Relaxed surfaces of Y3Ga5O12 (Ia-3d)

Miller indices refer to the conventional cell with roughly a = 12.2 Å. A slab's termination, or an adsorbate's site, needn't be the most stable one. Unless it was free, the lattice is the bulk crystal's, which may come from another functional.

A (100) slab with GaY7O14 beyond the crystal's formula (Ga76O194Y52, net moment 3.9 μB), relaxed in PBEsol:
322
Lattice="17.3385 0 0 0 17.3385 0 0 0 28.1764" pbc="T T F"
O 3.636 0.342 7.677
Y 2.353 2.001 8.113
Y 2.164 10.824 8.15
Y 10.85 2.17 8.151
Y 10.834 10.839 8.16
O 0.764 0.392 8.334
O 9.106 0.851 8.294
O 12.597 3.486 8.303
O 3.54 3.915 8.289
O 9.521 9.082 8.305
O 0.409 9.51 8.292
O 3.92 12.124 8.299
O 12.146 12.595 8.305
O 5.873 1.158 8.882
O 15.835 3.203 8.891
O 9.806 5.825 8.893
O 3.21 7.171 8.888
O 14.487 9.799 8.889
O 7.178 11.871 8.895
O 1.103 14.462 8.884
O 11.876 15.855 8.898
O 6.876 5 9.2
O 16.71 6.101 9.195
O 13.672 6.863 9.193
O 6.138 8.002 9.196
O 15.522 13.662 9.208
O 8 14.813 9.186
O 4.975 15.466 9.212
O 14.805 16.686 9.196
Ga 7.636 1.119 9.396
Ga 14.066 3.224 9.414
Ga 3.246 5.369 9.387
Ga 9.772 7.61 9.415
Ga 16.278 9.761 9.4
Ga 5.389 11.897 9.413
Ga 11.899 14.068 9.413
Ga 1.071 16.256 9.395
Ga 4.401 17.276 9.401
Y 16.286 1.07 9.577
Y 5.389 3.255 9.588
Y 11.97 5.438 9.57
Y 1.053 7.546 9.568
Y 7.568 9.71 9.576
Y 14.101 11.961 9.578
Y 3.266 14.083 9.566
Y 9.715 16.244 9.568
O 0.881 2.694 9.738
O 10.278 3.443 9.748
Ga 17.208 4.349 9.659
Ga 8.61 4.509 9.669
Ga 4.396 8.485 9.664
Ga 13.178 8.597 9.667
Ga 8.482 13.076 9.669
Ga 17.262 13.162 9.67
Ga 13.074 17.175 9.675
O 11.405 0.897 9.754
O 2.732 9.553 9.75
O 12.108 10.272 9.755
O 9.559 11.407 9.754
O 1.597 12.093 9.75
O 3.515 1.742 9.943
O 14.043 1.542 10.217
O 7.639 2.8 10.202
O 1.572 5.368 10.207
O 11.456 7.629 10.204
O 5.381 10.207 10.2
O 16.291 11.445 10.197
O 10.207 14.053 10.195
O 2.758 16.267 10.185
O 13.737 4.548 10.693
O 4.553 5.087 10.703
O 8.452 7.934 10.694
O 16.604 8.44 10.677
O 5.059 13.201 10.697
O 13.213 13.741 10.696
O 17.111 16.579 10.714
O 7.949 17.133 10.68
Y 15.19 6.478 10.821
Y 6.465 15.214 10.825
Y 15.183 15.183 10.846
Y 6.493 6.491 10.851
Ga 2.133 2.226 11.05
Ga 10.839 2.171 11.036
Ga 2.169 10.827 11.035
Ga 10.834 10.841 11.037
O 5.075 17.081 11.309
O 16.57 4.588 11.435
O 8.407 5.113 11.445
O 4.598 7.901 11.446
O 13.783 8.405 11.442
O 7.889 13.275 11.443
O 17.077 13.767 11.449
O 13.271 16.561 11.449
O 11.46 5.37 11.841
O 1.541 7.639 11.841
O 7.637 10.216 11.844
O 14.036 11.466 11.846
O 2.787 14.033 11.844
O 10.216 16.312 11.841
O 16.298 1.537 11.865
O 5.398 2.822 11.871
O 1.745 0.848 12.221
O 9.494 1.784 12.209
O 12.18 2.559 12.211
O 10.445 9.496 12.211
O 0.821 10.446 12.208
O 3.511 11.219 12.21
O 11.225 12.185 12.21
O 2.532 3.553 12.256
Ga 8.624 0.011 12.534
Ga 5.413 1.083 12.516
Ga 13.044 4.33 12.54
Ga 4.329 4.381 12.546
Ga 8.672 8.631 12.542
Ga 17.296 8.669 12.532
Ga 4.37 13.011 12.536
Ga 13.001 13.052 12.543
Y 3.26 16.28 12.499
Y 14.118 1.056 12.578
Ga 16.25 3.225 12.623
Y 7.562 3.27 12.568
Y 1.074 5.422 12.564
Ga 9.779 5.423 12.621
Ga 3.223 7.588 12.621
Y 11.944 7.57 12.56
Y 5.43 9.737 12.565
Ga 14.092 9.78 12.616
Ga 7.579 11.901 12.616
Y 16.242 11.944 12.568
Ga 1.109 14.106 12.629
Y 9.725 14.113 12.561
Ga 11.896 16.257 12.623
Ga 0.003 17.3 12.566
O 6.104 5.167 12.883
O 13.815 6.101 12.871
O 16.513 6.907 12.86
O 6.905 7.862 12.883
O 14.77 13.823 12.884
O 5.155 14.786 12.856
O 7.864 15.578 12.876
O 15.566 16.522 12.887
O 7.122 1.084 13.233
O 14.528 3.235 13.269
O 3.247 5.882 13.282
O 9.768 7.143 13.267
O 15.809 9.767 13.262
O 5.863 11.91 13.268
O 11.903 14.537 13.268
O 1.097 15.817 13.278
O 4.081 0.72 13.75
O 12.276 0.276 13.806
O 0.26 3.612 13.804
O 9.403 4.069 13.805
O 3.608 8.944 13.805
O 12.732 9.401 13.798
O 8.939 12.279 13.799
O 0.726 12.738 13.806
Y 2.167 2.161 14.088
Y 10.837 2.171 14.088
Ga 6.504 6.51 14.098
Ga 15.169 6.51 14.078
Y 2.167 10.839 14.088
Y 10.837 10.842 14.088
Ga 6.501 15.175 14.075
Ga 15.172 15.175 14.101
O 9.397 0.276 14.371
O 0.254 0.72 14.427
O 4.075 3.612 14.372
O 12.27 4.069 14.371
O 0.727 8.944 14.371
O 8.941 9.401 14.379
O 12.734 12.279 14.377
O 3.608 12.738 14.37
O 14.551 1.084 14.943
O 7.146 3.235 14.908
O 1.088 5.882 14.894
O 11.905 7.143 14.909
O 5.864 9.767 14.914
O 15.81 11.91 14.908
O 9.77 14.537 14.908
O 3.238 15.817 14.899
O 15.569 5.167 15.293
O 7.858 6.101 15.305
O 5.16 6.907 15.317
O 14.768 7.862 15.293
O 6.903 13.823 15.292
O 16.518 14.786 15.321
O 13.809 15.578 15.3
O 6.107 16.522 15.29
Ga 3.226 14.106 15.547
Ga 13.049 0.011 15.642
Y 7.555 1.056 15.598
Ga 5.423 3.225 15.553
Y 14.111 3.27 15.608
Ga 8.629 4.33 15.637
Ga 0.006 4.381 15.631
Y 3.26 5.422 15.612
Ga 11.894 5.423 15.556
Ga 1.112 7.588 15.556
Y 9.729 7.57 15.616
Ga 13.001 8.631 15.634
Ga 4.377 8.669 15.645
Y 16.244 9.737 15.612
Ga 7.581 9.78 15.561
Y 5.431 11.944 15.608
Ga 14.094 11.901 15.56
Ga 17.303 13.011 15.641
Ga 8.673 13.052 15.633
Y 11.948 14.113 15.615
Ga 9.778 16.257 15.554
Ga 4.331 17.3 15.61
Ga 16.26 1.083 15.661
Y 1.075 16.28 15.678
O 1.803 3.553 15.921
O 2.589 0.848 15.955
O 12.179 1.784 15.967
O 9.493 2.559 15.965
O 11.229 9.496 15.966
O 3.514 10.446 15.968
O 0.824 11.219 15.966
O 10.448 12.185 15.967
O 5.375 1.537 16.312
O 16.275 2.822 16.305
O 10.213 5.37 16.336
O 2.793 7.639 16.336
O 14.036 10.216 16.332
O 7.637 11.466 16.33
O 1.547 14.033 16.332
O 11.457 16.312 16.335
O 5.103 4.588 16.742
O 13.267 5.113 16.731
O 17.075 7.901 16.731
O 7.89 8.405 16.735
O 13.784 13.275 16.733
O 4.596 13.767 16.728
O 8.402 16.561 16.728
O 16.598 17.081 16.867
Ga 2.202 2.226 17.127
Ga 10.835 2.171 17.141
Ga 2.165 10.827 17.142
Ga 10.839 10.841 17.139
Y 15.18 6.491 17.325
Y 6.491 15.183 17.331
Y 6.483 6.478 17.355
Y 15.208 15.214 17.352
O 7.936 4.548 17.483
O 17.12 5.087 17.473
O 13.221 7.934 17.482
O 5.069 8.44 17.5
O 16.614 13.201 17.479
O 8.46 13.741 17.48
O 4.562 16.579 17.462
O 13.724 17.133 17.496
O 7.63 1.542 17.959
O 14.035 2.8 17.974
O 2.762 5.368 17.969
O 10.217 7.629 17.973
O 16.292 10.207 17.977
O 5.382 11.445 17.979
O 11.466 14.053 17.981
O 1.577 16.267 17.991
O 0.819 1.742 18.234
O 10.268 0.897 18.422
O 3.454 2.694 18.438
O 11.395 3.443 18.428
O 1.603 9.553 18.426
O 9.565 10.272 18.422
O 12.114 11.407 18.422
O 2.737 12.093 18.426
Ga 4.465 4.349 18.517
Ga 13.063 4.509 18.507
Ga 17.277 8.485 18.512
Ga 8.495 8.597 18.509
Ga 13.191 13.076 18.508
Ga 4.411 13.162 18.506
Ga 8.599 17.175 18.501
Y 5.387 1.07 18.6
Y 16.285 3.255 18.588
Y 9.703 5.438 18.606
Y 3.282 7.546 18.608
Y 14.106 9.71 18.601
Y 7.573 11.961 18.598
Y 1.069 14.083 18.61
Y 11.958 16.244 18.608
Ga 14.037 1.119 18.78
Ga 7.607 3.224 18.762
Ga 1.089 5.369 18.789
Ga 11.901 7.61 18.762
Ga 5.395 9.761 18.776
Ga 16.284 11.897 18.764
Ga 9.774 14.068 18.763
Ga 3.264 16.256 18.782
Ga 17.272 17.276 18.775
O 14.798 5 18.976
O 4.963 6.101 18.981
O 8.001 6.863 18.984
O 15.535 8.002 18.981
O 6.151 13.662 18.968
O 13.673 14.813 18.99
O 16.698 15.466 18.964
O 6.868 16.686 18.981
O 15.8 1.158 19.295
O 5.838 3.203 19.286
O 11.867 5.825 19.283
O 1.125 7.171 19.289
O 7.186 9.799 19.287
O 14.495 11.871 19.282
O 3.232 14.462 19.292
O 9.797 15.855 19.279
O 3.571 0.392 19.842
O 12.567 0.851 19.883
O 9.077 3.486 19.874
O 0.795 3.915 19.888
O 12.152 9.082 19.872
O 3.926 9.51 19.885
O 0.414 12.124 19.877
O 9.527 12.595 19.871
Y 10.823 2.17 20.025
Y 2.171 10.824 20.026
Y 10.839 10.839 20.016
Y 1.982 2.001 20.063
O 0.699 0.342 20.499

A (100) slab with Ga14Y2O26 beyond the crystal's formula (Ga84O194Y44), relaxed in PBEsol:
322
Lattice="17.3385 0 0 0 17.3385 0 0 0 29.9643" pbc="T T F"
O 10.718 10.885 7.174
Ga 10.381 11.417 8.838
O 8.764 3.957 8.962
O 0.348 4.253 8.959
O 0.09 12.655 8.968
O 9.058 12.808 9.017
O 13.16 8.283 9.075
O 4.671 8.549 9.085
O 4.468 17.001 9.065
O 13.36 17.204 9.082
Ga 9.992 2.63 9.189
Ga 1.673 3.023 9.178
Ga 1.324 11.334 9.185
O 7.622 1.493 9.708
O 2.817 5.416 9.703
O 16.241 10.194 9.71
O 11.536 14.136 9.682
O 14.087 2.846 9.788
O 10.168 7.562 9.794
O 5.432 11.518 9.779
O 1.49 16.264 9.787
O 10.278 1.003 9.904
O 3.3 2.756 9.89
O 1.573 9.705 9.901
O 0.708 1.717 10.028
O 11.293 3.608 10.037
O 11.94 11.425 9.966
O 2.631 12.297 10.03
O 9.389 10.351 10.081
Ga 14 1.061 10.242
Ga 11.945 7.665 10.234
Ga 5.338 9.742 10.241
Ga 9.788 14.009 10.224
Ga 3.279 16.345 10.224
Ga 7.574 3.249 10.285
Ga 1.06 5.447 10.278
Ga 16.235 11.946 10.293
Y 5.506 0.956 10.359
Y 3.36 7.524 10.373
Y 14.109 9.687 10.35
Y 12.016 16.183 10.373
Ga 8.614 0.067 10.526
Y 16.163 3.223 10.495
Ga 13.099 4.286 10.547
Ga 4.217 4.415 10.524
Y 9.785 5.502 10.482
Ga 8.73 8.586 10.541
Ga 17.239 8.798 10.53
Y 7.558 11.88 10.462
Ga 4.451 12.953 10.54
Ga 12.85 13.064 10.504
Y 1.123 14.181 10.487
Ga 0.045 17.246 10.545
O 5.796 3.315 10.714
O 7.948 6.831 10.74
O 0.997 7.22 10.71
O 9.674 15.819 10.708
O 14.844 5.064 10.753
O 5.038 6.093 10.803
O 15.553 7.986 10.799
O 14.471 12.019 10.759
O 6.183 13.726 10.753
O 13.7 14.761 10.819
O 16.614 15.505 10.752
O 6.914 16.631 10.816
O 3.365 14.584 10.945
O 15.764 0.98 10.962
O 12.033 5.898 10.963
O 7.081 9.636 10.978
O 3.608 0.296 11.617
O 12.724 0.745 11.639
O 8.85 3.61 11.604
O 0.71 4.166 11.597
O 12.271 8.949 11.614
O 4.04 9.403 11.63
O 0.191 12.292 11.602
O 9.386 12.834 11.643
Ga 6.508 6.494 11.798
Ga 15.179 6.519 11.8
Ga 6.529 15.159 11.808
Ga 15.165 15.156 11.804
Y 2.196 2.08 11.943
Y 10.829 10.806 11.872
Y 10.931 2.133 11.957
Y 2.257 10.812 11.958
O 0.73 0.267 12.311
O 9.003 0.719 12.303
O 12.748 3.604 12.315
O 3.6 4.014 12.3
O 9.394 8.922 12.323
O 0.32 9.402 12.309
O 4.073 12.274 12.307
O 12.268 12.709 12.316
O 5.893 1.14 12.748
O 14.557 9.816 12.743
O 15.813 3.212 12.788
O 9.796 5.857 12.779
O 3.192 7.118 12.755
O 7.143 11.88 12.79
O 1.131 14.532 12.775
O 11.861 15.801 12.77
O 6.866 5.128 13.074
O 16.538 6.154 13.078
O 13.844 6.891 13.087
O 6.12 7.816 13.089
O 15.541 13.808 13.081
O 7.868 14.822 13.102
O 5.178 15.557 13.083
O 14.793 16.5 13.092
Ga 8.656 4.327 13.423
Ga 0.011 4.366 13.426
Ga 4.346 8.649 13.422
Ga 13.02 8.684 13.397
Ga 8.679 13.024 13.432
Ga 17.327 12.994 13.429
Ga 4.367 17.336 13.407
Ga 13.012 17.314 13.424
Y 16.228 1.036 13.467
Ga 7.595 1.083 13.467
Ga 14.11 3.24 13.517
Y 5.419 3.252 13.507
Ga 3.244 5.417 13.476
Y 11.966 5.446 13.452
Y 1.079 7.597 13.533
Ga 9.761 7.564 13.506
Y 7.57 9.717 13.459
Ga 16.251 9.763 13.477
Ga 5.442 11.903 13.505
Y 14.077 11.931 13.491
Y 3.3 14.109 13.454
Ga 11.909 14.094 13.484
Ga 1.096 16.233 13.503
Y 9.741 16.242 13.525
O 0.838 2.574 13.748
O 11.24 0.809 13.826
O 3.535 1.778 13.801
O 10.449 3.503 13.753
O 2.564 9.473 13.823
O 12.202 10.451 13.786
O 9.486 11.233 13.768
O 1.778 12.167 13.759
O 2.823 16.281 14.146
O 14.069 1.52 14.177
O 7.606 2.797 14.167
O 1.535 5.403 14.181
O 11.49 7.602 14.154
O 5.399 10.181 14.165
O 16.272 11.475 14.169
O 10.206 14.077 14.205
O 13.746 4.6 14.703
O 4.582 5.057 14.696
O 8.407 7.903 14.706
O 16.595 8.429 14.706
O 5.078 13.267 14.691
O 13.254 13.743 14.704
O 17.078 16.587 14.693
O 7.927 17.096 14.704
Ga 2.167 2.184 14.975
Ga 10.837 2.184 14.989
Y 6.502 6.49 14.982
Y 15.171 6.526 14.982
Ga 2.167 10.846 15.005
Ga 10.837 10.846 14.959
Y 15.171 15.147 14.982
Y 6.502 15.178 14.982
O 16.596 4.6 15.261
O 8.422 5.057 15.268
O 4.597 7.903 15.259
O 13.747 8.429 15.259
O 7.926 13.267 15.273
O 17.088 13.743 15.26
O 13.264 16.587 15.271
O 5.077 17.096 15.261
O 16.274 1.52 15.787
O 5.398 2.797 15.797
O 11.469 5.403 15.783
O 1.514 7.602 15.81
O 7.605 10.181 15.799
O 14.071 11.475 15.795
O 2.797 14.077 15.759
O 10.181 16.281 15.819
O 1.764 0.809 16.138
O 10.44 9.473 16.141
O 9.469 1.778 16.164
O 12.166 2.574 16.216
O 2.555 3.503 16.211
O 0.802 10.451 16.178
O 3.518 11.233 16.196
O 11.226 12.167 16.205
Ga 16.232 3.24 16.447
Y 11.925 7.597 16.431
Y 3.263 16.242 16.439
Y 14.115 1.036 16.497
Ga 5.409 1.083 16.498
Y 7.585 3.252 16.457
Ga 4.348 4.327 16.541
Ga 12.993 4.366 16.538
Y 1.038 5.446 16.513
Ga 9.76 5.417 16.489
Ga 3.243 7.564 16.458
Ga 8.658 8.649 16.543
Y 5.434 9.717 16.506
Ga 14.091 9.763 16.488
Ga 7.562 11.903 16.459
Y 16.266 11.931 16.473
Ga 4.325 13.024 16.532
Ga 13.016 12.994 16.536
Ga 1.095 14.094 16.48
Y 9.704 14.109 16.511
Ga 11.908 16.233 16.462
Ga 17.331 17.314 16.541
Ga 17.323 8.684 16.567
Ga 8.636 17.336 16.557
O 6.137 5.128 16.89
O 13.804 6.154 16.887
O 16.499 6.891 16.877
O 6.884 7.816 16.876
O 14.801 13.808 16.883
O 5.136 14.822 16.863
O 7.826 15.557 16.882
O 15.549 16.5 16.872
O 7.111 1.14 17.216
O 14.53 3.212 17.177
O 3.208 5.857 17.186
O 9.812 7.118 17.209
O 15.786 9.816 17.221
O 5.861 11.88 17.175
O 11.873 14.532 17.189
O 1.142 15.801 17.194
O 0.256 3.604 17.649
O 3.61 8.922 17.641
O 0.736 12.709 17.648
O 12.273 0.267 17.654
O 4.001 0.719 17.662
O 9.404 4.014 17.664
O 12.684 9.402 17.656
O 8.931 12.274 17.658
Y 2.073 2.133 18.008
Y 10.808 2.08 18.021
Y 10.747 10.812 18.006
Y 2.175 10.806 18.093
Ga 6.496 6.494 18.166
Ga 15.164 6.519 18.164
Ga 6.475 15.159 18.156
Ga 15.178 15.156 18.161
O 9.396 0.296 18.347
O 0.279 0.745 18.325
O 8.964 9.403 18.334
O 3.618 12.834 18.321
O 4.154 3.61 18.361
O 12.294 4.166 18.368
O 0.733 8.949 18.35
O 12.813 12.292 18.363
O 14.579 0.98 19.002
O 0.971 5.898 19.002
O 5.923 9.636 18.986
O 9.639 14.584 19.019
O 16.642 14.761 19.145
O 6.09 16.631 19.148
O 15.498 5.064 19.211
O 7.966 6.093 19.161
O 5.056 6.831 19.224
O 14.79 7.986 19.165
O 15.872 12.019 19.206
O 6.821 13.726 19.211
O 13.729 15.505 19.212
O 7.207 3.315 19.25
O 12.007 7.22 19.254
O 3.33 15.819 19.257
Ga 4.39 0.067 19.438
Ga 17.243 4.286 19.418
Ga 8.787 4.415 19.44
Ga 4.273 8.586 19.424
Ga 13.104 8.798 19.434
Ga 8.553 12.953 19.425
Ga 12.959 17.246 19.42
Y 14.18 3.223 19.469
Y 3.219 5.502 19.482
Y 5.446 11.88 19.503
Ga 0.154 13.064 19.46
Y 11.881 14.181 19.477
Y 7.498 0.956 19.605
Y 9.644 7.524 19.591
Y 16.233 9.687 19.614
Y 0.988 16.183 19.591
Ga 16.343 1.061 19.722
Ga 5.43 3.249 19.679
Ga 11.944 5.447 19.686
Ga 1.059 7.665 19.73
Ga 7.665 9.742 19.724
Ga 14.108 11.946 19.671
Ga 3.216 14.009 19.74
Ga 9.725 16.345 19.74
O 12.296 1.717 19.936
O 1.71 3.608 19.928
O 3.615 10.351 19.883
O 10.373 12.297 19.935
O 1.064 11.425 19.999
O 2.726 1.003 20.061
O 9.704 2.756 20.074
O 11.431 9.705 20.063
O 16.255 2.846 20.176
O 2.836 7.562 20.171
O 7.572 11.518 20.185
O 11.514 16.264 20.178
O 5.381 1.493 20.256
O 10.187 5.416 20.261
O 14.101 10.194 20.255
O 1.468 14.136 20.283
Ga 3.012 2.63 20.775
Ga 11.331 3.023 20.787
Ga 11.68 11.334 20.779
O 17.182 8.283 20.89
O 8.333 8.549 20.88
O 3.946 12.808 20.948
O 8.536 17.001 20.899
O 16.983 17.204 20.882
O 4.24 3.957 21.002
O 12.656 4.253 21.005
O 12.914 12.655 20.996
Ga 2.622 11.417 21.126
O 2.286 10.885 22.791

A (100) slab with Ga14Y2O26 beyond the crystal's formula (Ga84O194Y44, net moment 3 μB), relaxed in PBEsol:
322
Lattice="17.3385 0 0 0 17.3385 0 0 0 29.9643" pbc="T T F"
O 10.685 11.021 7.143
Ga 10.374 11.46 8.872
O 8.761 3.96 8.962
O 0.347 4.252 8.959
O 0.088 12.654 8.968
O 9.046 12.825 9.013
O 13.148 8.3 9.066
O 4.669 8.548 9.08
O 4.466 17.003 9.063
O 13.355 17.206 9.076
Ga 9.987 2.632 9.191
Ga 1.671 3.022 9.179
Ga 1.321 11.332 9.187
O 7.623 1.496 9.706
O 2.816 5.414 9.702
O 16.245 10.192 9.709
O 11.528 14.126 9.683
O 14.086 2.845 9.787
O 10.167 7.567 9.79
O 5.43 11.518 9.78
O 1.488 16.262 9.786
O 10.277 1.006 9.904
O 3.298 2.755 9.892
O 1.575 9.703 9.902
O 0.705 1.715 10.027
O 11.292 3.609 10.036
O 11.939 11.42 9.952
O 2.629 12.296 10.03
O 9.391 10.358 10.077
Ga 13.998 1.06 10.239
Ga 11.945 7.667 10.233
Ga 5.336 9.74 10.238
Ga 9.78 14.021 10.235
Ga 3.278 16.346 10.219
Ga 7.571 3.251 10.286
Ga 1.061 5.446 10.28
Ga 16.233 11.944 10.293
Y 5.506 0.952 10.357
Y 3.363 7.522 10.373
Y 14.118 9.677 10.357
Y 12.02 16.177 10.375
Ga 8.614 0.073 10.53
Y 16.161 3.221 10.495
Ga 13.099 4.285 10.545
Ga 4.216 4.414 10.526
Y 9.784 5.505 10.482
Ga 8.729 8.59 10.539
Ga 17.242 8.795 10.532
Y 7.55 11.879 10.468
Ga 4.45 12.953 10.54
Ga 12.851 13.063 10.505
Y 1.123 14.18 10.487
Ga 0.043 17.243 10.544
O 5.794 3.314 10.716
O 7.949 6.834 10.741
O 1 7.218 10.715
O 9.677 15.826 10.716
O 14.844 5.063 10.752
O 5.038 6.091 10.804
O 15.557 7.98 10.798
O 14.467 12.011 10.754
O 6.183 13.725 10.755
O 13.699 14.756 10.819
O 16.613 15.502 10.752
O 6.918 16.632 10.817
O 3.364 14.583 10.945
O 15.762 0.978 10.96
O 12.033 5.9 10.958
O 7.08 9.636 10.976
O 3.607 0.294 11.617
O 12.724 0.741 11.638
O 8.849 3.611 11.602
O 0.709 4.163 11.597
O 12.271 8.949 11.615
O 4.04 9.401 11.63
O 0.188 12.29 11.601
O 9.385 12.833 11.641
Ga 6.507 6.493 11.798
Ga 15.181 6.515 11.801
Ga 6.53 15.161 11.808
Ga 15.164 15.152 11.803
Y 2.197 2.077 11.943
Y 10.83 10.8 11.876
Y 10.932 2.132 11.956
Y 2.259 10.81 11.958
O 0.729 0.265 12.31
O 9.005 0.722 12.306
O 12.748 3.603 12.314
O 3.599 4.012 12.302
O 9.394 8.923 12.321
O 0.321 9.401 12.31
O 4.073 12.273 12.307
O 12.266 12.702 12.313
O 5.892 1.139 12.749
O 14.558 9.812 12.745
O 15.813 3.209 12.787
O 9.796 5.856 12.777
O 3.192 7.116 12.757
O 7.143 11.878 12.791
O 1.13 14.53 12.776
O 11.862 15.798 12.771
O 6.867 5.128 13.074
O 16.539 6.151 13.079
O 13.844 6.888 13.087
O 6.12 7.816 13.089
O 15.541 13.805 13.082
O 7.869 14.821 13.102
O 5.179 15.556 13.082
O 14.793 16.497 13.091
Ga 8.655 4.326 13.422
Ga 0.011 4.363 13.426
Ga 4.346 8.647 13.422
Ga 13.02 8.681 13.4
Ga 8.679 13.023 13.434
Ga 17.327 12.992 13.428
Ga 4.367 17.336 13.406
Ga 13.012 17.312 13.424
Y 16.227 1.034 13.466
Ga 7.594 1.082 13.468
Ga 14.11 3.238 13.516
Y 5.419 3.251 13.507
Ga 3.243 5.416 13.477
Y 11.966 5.445 13.452
Y 1.08 7.594 13.532
Ga 9.761 7.563 13.504
Y 7.568 9.714 13.459
Ga 16.253 9.76 13.478
Ga 5.441 11.902 13.505
Y 14.077 11.927 13.493
Y 3.3 14.109 13.452
Ga 11.909 14.09 13.482
Ga 1.095 16.231 13.503
Y 9.742 16.242 13.525
O 0.837 2.571 13.749
O 11.242 0.807 13.826
O 3.534 1.777 13.802
O 10.449 3.502 13.753
O 2.565 9.471 13.823
O 12.202 10.448 13.788
O 9.488 11.232 13.767
O 1.778 12.165 13.758
O 2.823 16.279 14.146
O 14.069 1.518 14.177
O 7.606 2.796 14.167
O 1.535 5.4 14.182
O 11.489 7.6 14.154
O 5.398 10.18 14.166
O 16.272 11.473 14.17
O 10.207 14.075 14.204
O 13.746 4.598 14.703
O 4.582 5.057 14.697
O 8.407 7.903 14.704
O 16.596 8.425 14.706
O 5.078 13.266 14.691
O 13.253 13.74 14.702
O 17.078 16.585 14.693
O 7.927 17.094 14.704
Ga 2.166 2.182 14.976
Ga 10.837 2.182 14.989
Y 6.502 6.488 14.982
Y 15.171 6.522 14.982
Ga 2.167 10.845 15.004
Ga 10.837 10.845 14.96
Y 15.171 15.145 14.982
Y 6.502 15.178 14.982
O 16.596 4.598 15.262
O 8.422 5.057 15.267
O 4.597 7.903 15.26
O 13.747 8.425 15.259
O 7.926 13.266 15.273
O 17.089 13.74 15.262
O 13.265 16.585 15.271
O 5.077 17.094 15.261
O 16.274 1.518 15.788
O 5.398 2.796 15.797
O 11.469 5.4 15.782
O 1.515 7.6 15.811
O 7.606 10.18 15.798
O 14.071 11.473 15.794
O 2.797 14.075 15.76
O 10.181 16.279 15.818
O 1.762 0.807 16.139
O 10.439 9.471 16.141
O 9.47 1.777 16.163
O 12.167 2.571 16.215
O 2.554 3.502 16.212
O 0.802 10.448 16.176
O 3.516 11.232 16.198
O 11.226 12.165 16.206
Ga 16.233 3.238 16.448
Y 11.924 7.594 16.432
Y 3.262 16.242 16.439
Y 14.115 1.034 16.498
Ga 5.41 1.082 16.496
Y 7.585 3.251 16.457
Ga 4.348 4.326 16.542
Ga 12.993 4.363 16.538
Y 1.038 5.445 16.512
Ga 9.76 5.416 16.488
Ga 3.243 7.563 16.46
Ga 8.658 8.647 16.542
Y 5.436 9.714 16.505
Ga 14.09 9.76 16.486
Ga 7.563 11.902 16.459
Y 16.266 11.927 16.472
Ga 4.324 13.023 16.531
Ga 13.016 12.992 16.536
Ga 1.095 14.09 16.482
Y 9.703 14.109 16.512
Ga 11.908 16.231 16.462
Ga 17.33 17.312 16.541
Ga 17.322 8.681 16.565
Ga 8.637 17.336 16.558
O 6.137 5.128 16.891
O 13.804 6.151 16.886
O 16.498 6.888 16.877
O 6.884 7.816 16.875
O 14.802 13.805 16.883
O 5.135 14.821 16.863
O 7.825 15.556 16.882
O 15.55 16.497 16.873
O 7.112 1.139 17.215
O 14.53 3.209 17.177
O 3.208 5.856 17.187
O 9.812 7.116 17.207
O 15.785 9.812 17.219
O 5.861 11.878 17.173
O 11.874 14.53 17.189
O 1.142 15.798 17.194
O 3.61 8.923 17.643
O 12.275 0.265 17.654
O 3.999 0.722 17.659
O 0.256 3.603 17.65
O 9.405 4.012 17.663
O 12.683 9.401 17.654
O 8.931 12.273 17.658
O 0.738 12.702 17.651
Y 2.072 2.132 18.008
Y 10.807 2.077 18.021
Y 10.745 10.81 18.007
Y 2.174 10.8 18.088
Ga 6.497 6.493 18.166
Ga 15.162 6.515 18.163
Ga 6.474 15.161 18.156
Ga 15.179 15.152 18.161
O 9.397 0.294 18.347
O 0.28 0.741 18.326
O 0.732 8.949 18.349
O 8.963 9.401 18.334
O 3.619 12.833 18.323
O 4.155 3.611 18.362
O 12.295 4.163 18.368
O 12.816 12.29 18.363
O 14.581 0.978 19.004
O 0.971 5.9 19.006
O 5.924 9.636 18.988
O 9.64 14.583 19.02
O 16.643 14.756 19.145
O 6.086 16.632 19.147
O 7.21 3.314 19.248
O 15.498 5.063 19.212
O 7.966 6.091 19.161
O 5.055 6.834 19.223
O 12.004 7.218 19.25
O 14.785 7.98 19.166
O 15.875 12.011 19.21
O 6.821 13.725 19.209
O 13.73 15.502 19.212
O 3.327 15.826 19.248
Ga 4.39 0.073 19.434
Ga 17.243 4.285 19.419
Ga 8.788 4.414 19.439
Ga 4.275 8.59 19.425
Ga 13.101 8.795 19.432
Ga 8.554 12.953 19.425
Ga 12.96 17.243 19.42
Y 14.181 3.221 19.47
Y 3.22 5.505 19.482
Y 5.454 11.879 19.496
Ga 0.153 13.063 19.459
Y 11.881 14.18 19.477
Y 7.498 0.952 19.607
Y 9.641 7.522 19.591
Y 16.224 9.677 19.607
Y 0.984 16.177 19.59
Ga 16.345 1.06 19.725
Ga 5.433 3.251 19.679
Ga 11.943 5.446 19.685
Ga 1.059 7.667 19.731
Ga 7.668 9.74 19.726
Ga 14.109 11.944 19.672
Ga 3.224 14.021 19.729
Ga 9.726 16.346 19.745
O 12.298 1.715 19.937
O 1.712 3.609 19.929
O 3.613 10.358 19.887
O 10.374 12.296 19.934
O 1.065 11.42 20.013
O 2.726 1.006 20.06
O 9.705 2.755 20.072
O 11.429 9.703 20.063
O 16.257 2.845 20.177
O 2.837 7.567 20.174
O 7.574 11.518 20.185
O 11.516 16.262 20.178
O 5.381 1.496 20.258
O 10.187 5.414 20.262
O 14.097 10.192 20.255
O 1.476 14.126 20.281
Ga 3.017 2.632 20.773
Ga 11.332 3.022 20.785
Ga 11.683 11.332 20.777
O 17.195 8.3 20.898
O 8.335 8.548 20.885
O 8.538 17.003 20.902
O 16.987 17.206 20.888
O 4.243 3.96 21.002
O 12.656 4.252 21.005
O 12.916 12.654 20.997
O 3.958 12.825 20.951
Ga 2.63 11.46 21.092
O 2.318 11.021 22.822
